Relaxed structures from a DFT study of Pd on Mg's site in MgO (Fm-3m)

They can include metastable forms and reference structures, such as a clean host or a free molecule. Learned potentials proposed many of the starting structures, and made any amorphous part.

A periodic cell (Mg79O80Pd, charge +1, net moment 1 μB), relaxed in HSE06:
160
Lattice="4.2019 8.4039 -8.4039 8.4039 8.4039 4.2019 8.4039 -8.4039 4.2019" pbc="T T T"
Mg 4.2 6.283 -6.282
O 6.297 6.313 -6.313
Mg 6.346 8.404 -6.301
O 8.386 2.108 -4.203
Mg 10.46 2.104 -4.202
O 2.1 4.202 -4.202
Mg 4.2 4.202 -4.199
O 6.295 4.211 -4.205
Mg 8.396 4.206 -4.203
O 10.514 4.191 -4.202
O 4.2 6.316 -4.209
Mg 6.305 6.305 -4.202
O 8.404 6.303 -4.204
Mg 10.504 6.306 -4.202
O 6.292 8.404 -4.213
Mg 8.411 8.404 -4.202
O 10.507 8.404 -4.2
O 8.404 10.506 -4.204
Mg 10.504 10.502 -4.202
O 10.514 12.617 -4.202
O 12.604 0 -2.154
Mg 6.302 0 -2.101
O 8.388 0 -2.097
Mg 10.46 0 -2.098
O 2.097 2.093 -2.092
Mg 4.212 2.105 -2.102
O 6.302 2.107 -2.101
Mg 8.392 2.105 -2.1
O 10.508 2.093 -2.11
Mg 12.604 2.121 -2.08
O 14.701 2.091 -2.111
O 4.2 4.205 -2.101
Mg 6.302 4.207 -2.101
O 8.404 4.205 -2.101
Mg 10.5 4.204 -2.101
O 12.603 4.192 -2.113
Mg 14.708 4.201 -2.102
O 6.302 6.308 -2.101
Mg 8.404 6.301 -2.106
O 10.503 6.303 -2.101
Mg 12.603 6.306 -2.099
O 14.699 6.299 -2.103
Mg 16.795 6.301 -2.103
Mg 6.302 8.404 -2.101
O 8.402 8.404 -2.107
Mg 10.508 8.404 -2.105
O 12.601 8.404 -2.099
Mg 14.696 8.404 -2.106
O 16.79 8.404 -2.106
Mg 8.404 10.507 -2.106
O 10.503 10.506 -2.101
Mg 12.603 10.502 -2.099
O 14.699 10.51 -2.103
Mg 16.795 10.508 -2.103
Mg 10.5 12.605 -2.101
O 12.603 12.616 -2.113
Mg 14.708 12.607 -2.102
Mg 6.311 -2.108 0.002
O 8.407 -2.104 0
Mg 10.5 -2.101 0.002
Pd -0.001 0 0
O 2.21 0 0
Mg 4.257 0 0.002
O 6.313 0 0.003
Mg 8.399 0 0.003
O 10.514 0 -0.01
Mg 12.603 0 0.04
Mg 2.144 2.104 0
O 4.219 2.108 0.001
Mg 6.311 2.109 0.002
O 8.407 2.105 0
Mg 10.5 2.102 0.002
O 12.603 2.088 -0.008
Mg 14.709 2.1 0
Mg 4.209 4.206 0.001
O 6.309 4.211 0.003
Mg 8.405 4.202 -0.003
O 10.504 4.202 0
Mg 12.604 4.203 0.003
O 14.699 4.194 -0.003
Mg 16.8 4.199 -0.001
Mg 6.3 6.305 0
O 8.405 6.316 0.008
Mg 10.508 6.303 -0.001
O 12.601 6.3 0
Mg 14.697 6.296 -0.001
O 16.79 6.296 -0.001
Mg 18.864 6.301 0
Mg 8.405 8.404 -0.04
O 10.495 8.404 0.01
Mg 12.609 8.404 -0.003
O 14.695 8.404 -0.003
Mg 16.751 8.404 -0.002
O 18.798 8.404 0
Mg 10.508 10.506 -0.001
O 12.601 10.509 0
Mg 14.697 10.513 -0.001
O 4.201 -4.201 2.101
Mg 6.301 -4.203 2.102
O 8.406 -4.211 2.113
Mg 10.508 -4.2 2.102
Mg 4.214 -2.103 2.103
O 6.309 -2.105 2.103
Mg 8.405 -2.098 2.099
O 10.505 -2.101 2.101
Mg 12.605 -2.103 2.106
O 4.219 0 2.106
Mg 6.312 0 2.107
O 8.407 0 2.099
Mg 10.5 0 2.105
O 12.606 0 2.108
Mg 4.214 2.104 2.103
O 6.309 2.106 2.103
Mg 8.405 2.098 2.099
O 10.505 2.102 2.101
Mg 12.605 2.103 2.106
O 14.706 2.097 2.101
O 4.201 4.202 2.101
Mg 6.301 4.203 2.102
O 8.406 4.212 2.113
Mg 10.508 4.201 2.102
O 12.604 4.199 2.101
Mg 14.706 4.198 2.101
O 16.808 4.199 2.101
O 6.307 6.313 2.111
Mg 8.404 6.283 2.08
O 10.5 6.312 2.11
Mg 12.616 6.299 2.1
O 14.706 6.298 2.101
Mg 16.796 6.299 2.102
O 18.912 6.312 2.092
Mg 10.548 8.404 2.099
O 12.62 8.404 2.097
O 8.404 8.404 2.154
O 8.403 -6.356 4.202
Mg 8.403 -4.162 4.202
O 10.495 -4.212 4.202
O 8.403 -2.098 4.202
Mg 10.505 -2.098 4.202
O 12.605 -2.101 4.204
Mg 8.403 0 4.202
O 10.501 0 4.201
Mg 12.598 0 4.202
O 14.716 0 4.213
O 8.403 2.099 4.202
Mg 10.505 2.098 4.202
O 12.605 2.102 4.204
Mg 14.704 2.1 4.202
O 16.809 2.088 4.21
Mg 8.403 4.163 4.202
O 10.495 4.213 4.202
Mg 12.612 4.199 4.203
O 14.713 4.194 4.205
Mg 16.809 4.203 4.199
Mg 10.548 6.301 4.202
O 12.623 6.296 4.203
O 8.403 6.357 4.202
Mg 14.663 0 6.301
O 14.711 2.091 6.313
Mg 16.808 2.121 6.282

A periodic cell (Mg79O80Pd, net moment 2 μB), relaxed in HSE06:
160
Lattice="4.2019 8.4039 -8.4039 8.4039 8.4039 4.2019 8.4039 -8.4039 4.2019" pbc="T T T"
Mg 4.201 6.295 -6.295
O 6.298 6.307 -6.306
Mg 6.309 8.404 -6.295
O 8.412 8.404 -6.296
O 8.394 2.108 -4.203
Mg 10.497 2.11 -4.202
O 2.1 4.202 -4.202
Mg 4.2 4.2 -4.199
O 6.301 4.204 -4.202
Mg 8.4 4.205 -4.203
O 10.498 4.212 -4.202
O 4.2 6.297 -4.193
Mg 6.3 6.304 -4.2
O 8.4 6.304 -4.203
Mg 10.501 6.306 -4.202
O 6.307 8.404 -4.193
Mg 8.404 8.404 -4.2
O 10.505 8.404 -4.2
O 8.4 10.505 -4.203
Mg 10.501 10.502 -4.202
O 10.498 12.597 -4.202
Mg 6.302 0 -2.101
O 8.395 0 -2.096
Mg 10.496 0 -2.094
O 2.097 2.098 -2.097
Mg 4.203 2.101 -2.099
O 6.302 2.103 -2.101
Mg 8.401 2.101 -2.103
O 10.508 2.098 -2.105
Mg 12.605 2.11 -2.093
O 14.702 2.098 -2.104
O 4.201 4.2 -2.099
Mg 6.302 4.202 -2.101
O 8.404 4.2 -2.103
Mg 10.505 4.205 -2.102
O 12.605 4.212 -2.095
Mg 14.705 4.205 -2.102
O 6.302 6.302 -2.101
Mg 8.403 6.299 -2.104
O 10.504 6.305 -2.102
Mg 12.605 6.306 -2.097
O 14.705 6.305 -2.101
Mg 16.805 6.304 -2.1
Mg 6.302 8.404 -2.101
O 8.405 8.404 -2.105
Mg 10.508 8.404 -2.103
O 12.607 8.404 -2.102
Mg 14.704 8.404 -2.105
Mg 8.403 10.509 -2.104
O 10.504 10.504 -2.102
Mg 12.605 10.502 -2.097
O 14.705 10.504 -2.101
Mg 16.805 10.505 -2.1
Mg 10.505 12.604 -2.102
O 12.605 12.597 -2.095
Mg 14.705 12.604 -2.102
O 12.605 0 -2.004
Mg 6.306 -2.105 0
O 8.404 -2.1 -0.003
Mg 10.505 -2.1 0.002
Pd -0.001 0 0
O 2.197 0 0.001
Mg 4.233 0 0.002
O 6.307 0 0.002
Mg 8.402 0 0
O 10.497 0 0.008
Mg 12.604 0 0.031
Mg 2.108 2.11 0
O 4.21 2.108 0.001
Mg 6.306 2.106 0
O 8.404 2.101 -0.003
Mg 10.505 2.101 0.002
O 12.604 2.108 0.009
Mg 14.704 2.101 0.002
Mg 4.204 4.205 0.001
O 6.304 4.204 0.001
Mg 8.404 4.2 -0.003
O 10.504 4.202 0
Mg 12.604 4.205 0.003
O 14.704 4.2 0
Mg 16.804 4.2 -0.001
Mg 6.304 6.304 -0.002
O 8.404 6.297 -0.009
Mg 10.504 6.304 -0.002
O 12.604 6.304 0.003
Mg 14.703 6.299 0
O 16.798 6.297 -0.001
Mg 18.9 6.295 0
Mg 8.405 8.404 -0.031
O 10.511 8.404 -0.008
Mg 12.607 8.404 0
O 14.702 8.404 -0.002
Mg 16.776 8.404 -0.001
O 18.811 8.404 0
Mg 10.504 10.505 -0.002
O 12.604 10.505 0.003
Mg 14.703 10.509 0
O 8.404 8.404 2.004
O 4.201 -4.201 2.101
Mg 6.303 -4.199 2.102
O 8.404 -4.192 2.095
Mg 10.504 -4.199 2.102
Mg 4.203 -2.1 2.1
O 6.304 -2.099 2.101
Mg 8.404 -2.098 2.097
O 10.504 -2.099 2.103
Mg 12.605 -2.105 2.105
Mg 6.305 0 2.105
O 8.402 0 2.102
Mg 10.5 0 2.104
O 12.604 0 2.105
Mg 4.203 2.101 2.1
O 6.304 2.1 2.101
Mg 8.404 2.098 2.097
O 10.504 2.1 2.103
Mg 12.605 2.106 2.104
O 14.706 2.103 2.101
O 4.201 4.202 2.101
Mg 6.303 4.2 2.102
O 8.404 4.193 2.095
Mg 10.504 4.2 2.102
O 12.605 4.204 2.103
Mg 14.706 4.202 2.101
O 16.808 4.204 2.099
O 6.306 6.307 2.105
Mg 8.404 6.295 2.093
O 10.501 6.307 2.105
Mg 12.607 6.304 2.103
O 14.706 6.302 2.101
Mg 16.805 6.304 2.099
O 18.912 6.307 2.097
Mg 10.512 8.404 2.094
O 12.614 8.404 2.097
O 8.403 -6.205 4.202
Mg 8.403 -4.169 4.202
O 10.511 -4.192 4.203
O 8.403 -2.094 4.202
Mg 10.508 -2.098 4.203
O 12.608 -2.1 4.203
Mg 8.403 0 4.202
O 10.503 0 4.201
Mg 12.605 0 4.201
O 14.702 0 4.193
O 8.403 2.095 4.202
Mg 10.508 2.098 4.203
O 12.608 2.101 4.203
Mg 14.708 2.101 4.2
O 16.808 2.108 4.193
Mg 8.403 4.17 4.202
O 10.511 4.193 4.203
Mg 12.608 4.2 4.203
O 14.708 4.2 4.203
Mg 16.808 4.205 4.199
O 8.403 6.206 4.202
Mg 10.512 6.295 4.202
O 12.614 6.297 4.203
O 12.597 0 6.296
Mg 14.699 0 6.295
O 14.71 2.098 6.306
Mg 16.807 2.11 6.295

A periodic cell (Mg79O80Pd, charge -1, net moment 1 μB), relaxed in HSE06:
160
Lattice="4.2019 8.4039 -8.4039 8.4039 8.4039 4.2019 8.4039 -8.4039 4.2019" pbc="T T T"
Mg 4.22 8.404 -8.387
O 6.302 6.025 -6.303
Mg 4.238 6.296 -6.303
Mg 8.367 6.296 -6.303
Pd 6.302 8.404 -6.303
Mg 8.367 10.512 -6.303
O 8.405 2.091 -4.199
Mg 10.512 2.099 -4.194
O 12.61 2.106 -4.198
Mg 4.206 4.194 -4.207
O 6.302 4.159 -4.176
Mg 8.399 4.194 -4.207
O 10.504 4.202 -4.202
Mg 12.61 4.211 -4.197
O 4.206 6.298 -4.207
Mg 6.302 6.296 -4.239
O 8.398 6.298 -4.207
Mg 10.497 6.306 -4.211
Mg 8.385 8.404 -4.22
O 10.513 8.404 -4.191
Mg 12.602 8.404 -4.202
O 8.398 10.51 -4.207
Mg 10.497 10.503 -4.211
O 10.504 12.606 -4.202
Mg 12.61 12.598 -4.197
O 12.61 14.702 -4.198
O 6.302 8.404 -4.06
Mg 6.299 0 -2.09
O 8.4 0 -2.101
Mg 10.476 0 -2.102
O 12.461 0 -2.102
O 2.101 2.116 -2.112
Mg 4.193 2.099 -2.094
O 6.301 2.095 -2.09
Mg 8.402 2.106 -2.098
O 10.493 2.116 -2.102
Mg 12.642 2.108 -2.101
O 14.706 2.379 -2.101
O 4.201 4.202 -2.101
Mg 6.3 4.199 -2.1
O 8.403 4.203 -2.1
Mg 10.503 4.206 -2.104
O 12.579 4.246 -2.101
Mg 14.706 4.297 -2.101
O 6.302 6.289 -2.09
Mg 8.393 6.305 -2.107
O 10.493 6.31 -2.103
Mg 12.59 6.316 -2.103
O 14.706 6.333 -2.101
O 8.409 8.404 -2.089
Mg 10.493 8.404 -2.104
O 12.602 8.404 -2.099
Mg 14.706 8.404 -2.101
Mg 8.393 10.503 -2.107
O 10.493 10.499 -2.103
Mg 12.59 10.492 -2.103
O 14.706 10.475 -2.101
Mg 14.706 12.511 -2.101
Mg 10.503 12.603 -2.104
O 12.579 12.563 -2.101
O 2.101 0 -0.142
O 10.504 -4.201 -0.001
Mg 6.297 -2.099 0.01
O 8.403 -2.103 0
Mg 10.51 -2.099 -0.01
Mg 4.185 0 0.019
O 6.315 0 -0.006
Mg 8.403 0 0
O 10.492 0 0.006
Mg 12.622 0 -0.019
Mg 2.101 2.109 0.037
O 4.197 2.106 0.005
Mg 6.297 2.1 0.01
O 8.403 2.103 0
Mg 10.51 2.1 -0.01
O 12.61 2.106 -0.005
Mg 14.706 2.109 -0.037
Mg 4.197 4.211 0.005
O 6.303 4.202 0
Mg 8.403 4.202 0
O 10.504 4.202 -0.001
Mg 12.61 4.211 -0.005
O 14.706 4.246 0.026
Mg 16.802 4.211 -0.005
Mg 6.306 6.299 0.001
O 8.403 6.301 0
Mg 10.501 6.299 -0.002
O 12.602 6.313 0.001
Mg 14.705 6.316 0.015
O 16.809 6.313 0.003
Mg 18.916 6.306 0.008
Mg 8.403 8.404 0
O 10.504 8.404 -0.003
Mg 12.605 8.404 0.003
O 14.709 8.404 0.004
Mg 16.81 8.404 0
O 18.899 8.404 -0.011
Mg 10.501 10.51 -0.002
O 12.602 10.495 0.001
Mg 14.705 10.492 0.015
Mg 6.304 -4.205 2.103
O 8.404 -4.202 2.1
Mg 10.507 -4.198 2.099
O 6.314 -2.115 2.101
Mg 8.405 -2.106 2.097
O 10.506 -2.094 2.089
Mg 12.614 -2.098 2.093
O 4.345 0 2.101
Mg 6.33 0 2.102
O 8.407 0 2.1
Mg 10.507 0 2.089
O 12.594 0 2.109
Mg 14.705 0 2.128
O 6.314 2.116 2.101
Mg 8.405 2.106 2.097
O 10.506 2.095 2.089
Mg 12.614 2.099 2.093
O 14.706 2.116 2.112
Mg 6.304 4.206 2.103
O 8.404 4.203 2.1
Mg 10.507 4.199 2.099
O 12.605 4.202 2.101
Mg 14.704 4.206 2.102
O 16.807 4.201 2.102
O 6.314 6.31 2.103
Mg 8.413 6.305 2.106
O 10.505 6.289 2.09
Mg 12.597 6.306 2.108
O 14.704 6.309 2.112
Mg 16.806 6.298 2.104
O 18.897 6.288 2.1
O 8.397 8.404 2.089
Mg 10.505 8.404 2.074
O 12.616 8.404 2.092
O 10.505 -4.158 4.176
O 8.402 -2.091 4.198
Mg 10.506 -2.088 4.186
O 12.609 -2.091 4.2
O 10.502 0 4.198
Mg 12.606 0 4.199
O 14.707 0 4.205
O 8.402 2.091 4.198
Mg 10.506 2.088 4.186
O 12.609 2.091 4.2
Mg 14.71 2.106 4.203
O 16.807 2.103 4.202
O 10.505 4.159 4.176
Mg 12.6 4.194 4.207
O 14.707 4.203 4.202
Mg 16.807 4.202 4.202
Mg 10.504 6.296 4.239
O 12.601 6.298 4.207
O 12.631 -4.158 6.303
Mg 12.621 -2.088 6.304
O 12.609 0 6.3
Mg 14.718 0 6.306
Mg 12.621 2.088 6.304
O 14.718 2.095 6.304
Mg 16.817 2.1 6.308
O 12.631 4.159 6.303

A periodic cell (Mg79O80Pd, charge +1, net moment 1 μB), relaxed in DD-r2SCAN (33.3% exact exchange):
160
Lattice="4.1658 8.3316 -8.3316 8.3316 8.3316 4.1658 8.3316 -8.3316 4.1658" pbc="T T T"
O 6.243 6.259 -6.258
Mg 4.164 6.227 -6.226
Mg 6.293 8.332 -6.245
O 8.314 2.09 -4.166
Mg 10.369 2.087 -4.165
O 2.082 4.166 -4.165
Mg 4.164 4.165 -4.162
O 6.242 4.174 -4.169
Mg 8.324 4.17 -4.166
O 10.423 4.155 -4.165
Mg 6.251 6.25 -4.165
O 8.331 6.248 -4.167
O 4.164 6.261 -4.172
Mg 10.414 6.251 -4.165
O 6.239 8.332 -4.176
Mg 8.339 8.332 -4.164
O 10.417 8.332 -4.164
O 8.331 10.415 -4.167
Mg 10.414 10.412 -4.165
O 10.423 12.508 -4.165
Mg 6.248 0 -2.082
O 8.317 0 -2.078
Mg 10.369 0 -2.079
O 12.496 0 -2.134
O 2.078 2.074 -2.073
Mg 4.176 2.087 -2.084
O 6.248 2.088 -2.082
Mg 8.32 2.087 -2.081
O 10.418 2.074 -2.091
Mg 12.496 2.104 -2.06
O 14.575 2.073 -2.092
O 4.164 4.168 -2.082
Mg 6.248 4.17 -2.082
O 8.332 4.168 -2.083
Mg 10.41 4.167 -2.083
O 12.495 4.156 -2.093
Mg 14.581 4.165 -2.083
Mg 8.332 6.247 -2.087
O 10.413 6.248 -2.082
O 14.573 6.244 -2.085
Mg 16.65 6.246 -2.084
O 6.248 6.253 -2.082
Mg 12.495 6.251 -2.081
Mg 6.248 8.332 -2.082
O 8.33 8.332 -2.088
Mg 10.418 8.332 -2.086
O 12.493 8.332 -2.081
Mg 14.57 8.332 -2.088
O 16.645 8.332 -2.088
Mg 8.332 10.416 -2.087
O 10.413 10.415 -2.082
Mg 12.495 10.412 -2.081
O 14.573 10.419 -2.085
Mg 16.65 10.417 -2.084
Mg 10.41 12.496 -2.083
O 12.495 12.507 -2.093
Mg 14.581 12.498 -2.083
Mg 6.257 -2.09 0.002
O 8.335 -2.086 0.001
Mg 10.41 -2.083 0.002
Pd 0 0 0.001
O 2.189 0 0.001
Mg 4.218 0 0.002
O 6.259 0 0.003
Mg 8.327 0 0.004
O 10.423 0 -0.009
Mg 12.495 0 0.036
Mg 2.127 2.087 0.001
O 4.183 2.09 0.001
Mg 6.257 2.09 0.002
O 8.335 2.086 0.001
Mg 10.41 2.083 0.002
O 12.495 2.071 -0.007
Mg 14.583 2.082 0.001
Mg 4.173 4.17 0.001
O 6.255 4.174 0.004
Mg 8.332 4.165 -0.002
O 10.414 4.166 0.001
Mg 12.496 4.166 0.003
O 14.573 4.158 -0.003
Mg 16.655 4.162 0
Mg 6.245 6.25 0
Mg 10.418 6.248 -0.001
O 12.493 6.245 0
Mg 14.571 6.242 -0.001
O 16.645 6.242 0
Mg 18.701 6.245 0
O 8.333 6.261 0.008
Mg 8.333 8.332 -0.035
O 10.405 8.332 0.01
Mg 12.501 8.332 -0.003
O 14.569 8.332 -0.002
Mg 16.61 8.332 -0.001
O 18.639 8.332 0
Mg 10.418 10.415 -0.001
O 12.493 10.418 0
Mg 14.571 10.421 -0.001
O 4.165 -4.166 2.083
Mg 6.247 -4.166 2.084
O 8.333 -4.175 2.094
Mg 10.418 -4.164 2.084
Mg 4.178 -2.085 2.085
O 6.255 -2.087 2.086
Mg 8.333 -2.08 2.082
O 10.415 -2.084 2.083
Mg 12.496 -2.084 2.088
O 4.183 0 2.089
Mg 6.258 0 2.089
O 8.335 0 2.082
Mg 10.41 0 2.087
O 12.498 0 2.089
Mg 4.178 2.085 2.085
O 6.255 2.087 2.086
Mg 8.333 2.08 2.082
O 10.415 2.084 2.083
Mg 12.496 2.084 2.088
O 14.58 2.078 2.083
O 4.165 4.166 2.083
Mg 6.247 4.166 2.084
O 8.333 4.175 2.094
Mg 10.418 4.164 2.084
O 12.496 4.163 2.084
Mg 14.58 4.162 2.083
O 16.664 4.163 2.083
Mg 8.332 6.227 2.061
Mg 12.508 6.245 2.082
O 14.58 6.244 2.083
Mg 16.652 6.245 2.085
O 6.253 6.259 2.093
O 10.41 6.257 2.092
O 18.75 6.257 2.074
O 8.332 8.332 2.135
Mg 10.459 8.332 2.08
O 12.511 8.332 2.079
O 8.331 -6.302 4.166
O 10.405 -4.177 4.166
Mg 8.331 -4.131 4.166
O 8.331 -2.081 4.166
Mg 10.414 -2.08 4.166
O 12.497 -2.083 4.168
Mg 8.331 0 4.166
O 10.411 0 4.165
Mg 12.489 0 4.165
O 14.589 0 4.177
O 8.331 2.081 4.166
Mg 10.414 2.08 4.166
O 12.497 2.083 4.168
Mg 14.577 2.082 4.166
O 16.664 2.071 4.173
Mg 8.331 4.131 4.166
O 10.405 4.177 4.166
Mg 12.504 4.162 4.167
O 14.586 4.158 4.17
Mg 16.664 4.166 4.163
Mg 10.459 6.245 4.166
O 12.514 6.242 4.167
O 8.331 6.302 4.166
Mg 14.535 0 6.246
Mg 16.664 2.104 6.227
O 14.585 2.073 6.259

A periodic cell (Mg79O80Pd, net moment 2 μB), relaxed in DD-r2SCAN (33.3% exact exchange):
160
Lattice="4.1658 8.3316 -8.3316 8.3316 8.3316 4.1658 8.3316 -8.3316 4.1658" pbc="T T T"
O 6.244 6.252 -6.251
Mg 4.165 6.239 -6.239
Mg 6.257 8.332 -6.238
O 8.339 8.332 -6.241
O 8.322 2.09 -4.166
Mg 10.404 2.093 -4.166
O 2.082 4.166 -4.165
Mg 4.164 4.163 -4.162
O 6.246 4.168 -4.166
Mg 8.328 4.168 -4.166
O 10.407 4.175 -4.166
O 4.164 6.242 -4.156
Mg 6.246 6.249 -4.163
O 8.328 6.249 -4.166
Mg 10.41 6.252 -4.166
O 6.253 8.332 -4.156
Mg 8.332 8.332 -4.163
O 10.415 8.332 -4.164
O 8.328 10.414 -4.166
Mg 10.41 10.412 -4.166
O 10.407 12.488 -4.166
Mg 6.248 0 -2.082
O 8.322 0 -2.077
Mg 10.404 0 -2.073
O 2.079 2.08 -2.079
Mg 4.167 2.083 -2.08
O 6.248 2.084 -2.082
Mg 8.329 2.083 -2.084
O 10.417 2.08 -2.086
Mg 12.496 2.093 -2.073
O 14.576 2.08 -2.086
O 4.165 4.164 -2.081
Mg 6.248 4.166 -2.082
O 8.331 4.164 -2.084
Mg 10.414 4.168 -2.083
O 12.496 4.175 -2.076
Mg 14.579 4.169 -2.083
O 6.248 6.248 -2.082
Mg 8.331 6.245 -2.086
O 10.414 6.25 -2.084
Mg 16.66 6.249 -2.082
Mg 12.496 6.252 -2.079
O 14.578 6.25 -2.082
Mg 6.248 8.332 -2.082
O 8.333 8.332 -2.086
Mg 10.417 8.332 -2.085
O 12.498 8.332 -2.083
Mg 14.577 8.332 -2.086
Mg 8.331 10.418 -2.086
O 10.414 10.413 -2.084
Mg 12.496 10.412 -2.079
O 14.578 10.413 -2.082
Mg 16.66 10.414 -2.082
Mg 10.414 12.495 -2.083
O 12.496 12.488 -2.076
Mg 14.579 12.495 -2.083
O 12.496 0 -1.986
Mg 6.251 -2.087 0
O 8.332 -2.082 -0.002
Mg 10.414 -2.083 0.003
Pd -0.001 0 0
O 2.179 0 0.001
Mg 4.195 0 0.002
O 6.252 0 0.002
Mg 8.329 0 0.001
O 10.406 0 0.009
Mg 12.495 0 0.03
Mg 2.092 2.093 0.001
O 4.174 2.09 0.002
Mg 6.251 2.087 0
O 8.332 2.082 -0.002
Mg 10.414 2.083 0.003
O 12.496 2.09 0.01
Mg 14.578 2.083 0.003
Mg 4.169 4.168 0.002
O 6.25 4.168 0.001
Mg 8.332 4.163 -0.003
O 10.414 4.166 0
Mg 12.496 4.168 0.004
O 14.578 4.164 0
Mg 16.659 4.163 -0.001
Mg 6.25 6.249 -0.002
O 8.332 6.242 -0.009
Mg 10.413 6.249 -0.002
O 12.496 6.249 0.003
Mg 14.576 6.245 0
O 16.653 6.242 -0.001
Mg 18.736 6.239 0
Mg 8.333 8.332 -0.029
O 10.421 8.332 -0.008
Mg 12.499 8.332 0
O 14.576 8.332 -0.001
Mg 16.633 8.332 -0.001
O 18.649 8.332 0
Mg 10.413 10.414 -0.002
O 12.496 10.414 0.003
Mg 14.576 10.418 0
O 8.331 8.332 1.987
O 4.165 -4.166 2.083
Mg 6.249 -4.163 2.084
O 8.331 -4.156 2.077
Mg 10.413 -4.163 2.084
Mg 4.167 -2.083 2.083
O 6.25 -2.082 2.083
Mg 8.331 -2.08 2.08
O 10.414 -2.082 2.085
Mg 12.497 -2.087 2.087
Mg 6.25 0 2.087
O 8.329 0 2.084
Mg 10.41 0 2.086
O 12.495 0 2.087
Mg 4.167 2.083 2.083
O 6.25 2.082 2.083
Mg 8.331 2.08 2.08
O 10.414 2.082 2.085
Mg 12.497 2.087 2.087
O 14.58 2.084 2.083
O 4.165 4.166 2.083
Mg 6.249 4.163 2.084
O 8.331 4.156 2.077
Mg 10.413 4.163 2.084
O 12.496 4.168 2.085
Mg 14.58 4.166 2.083
O 16.663 4.168 2.082
Mg 8.331 6.239 2.074
Mg 12.499 6.249 2.085
O 14.58 6.248 2.083
Mg 16.66 6.249 2.081
O 6.252 6.252 2.087
O 10.411 6.252 2.087
O 18.749 6.252 2.08
Mg 10.424 8.332 2.074
O 12.506 8.332 2.078
O 8.331 -6.152 4.166
O 10.421 -4.156 4.167
Mg 8.331 -4.135 4.166
O 8.331 -2.077 4.166
Mg 10.417 -2.08 4.167
O 12.499 -2.082 4.167
Mg 8.331 0 4.166
O 10.413 0 4.165
Mg 12.496 0 4.164
O 14.575 0 4.157
O 8.331 2.077 4.166
Mg 10.417 2.08 4.167
O 12.499 2.082 4.167
Mg 14.582 2.083 4.164
O 16.664 2.09 4.157
Mg 8.331 4.135 4.166
O 10.421 4.156 4.167
Mg 12.5 4.163 4.167
O 14.581 4.164 4.167
Mg 16.664 4.168 4.163
O 8.331 6.152 4.166
Mg 10.423 6.239 4.167
O 12.506 6.242 4.167
O 12.488 0 6.242
Mg 14.571 0 6.239
Mg 16.663 2.093 6.24
O 14.583 2.08 6.252
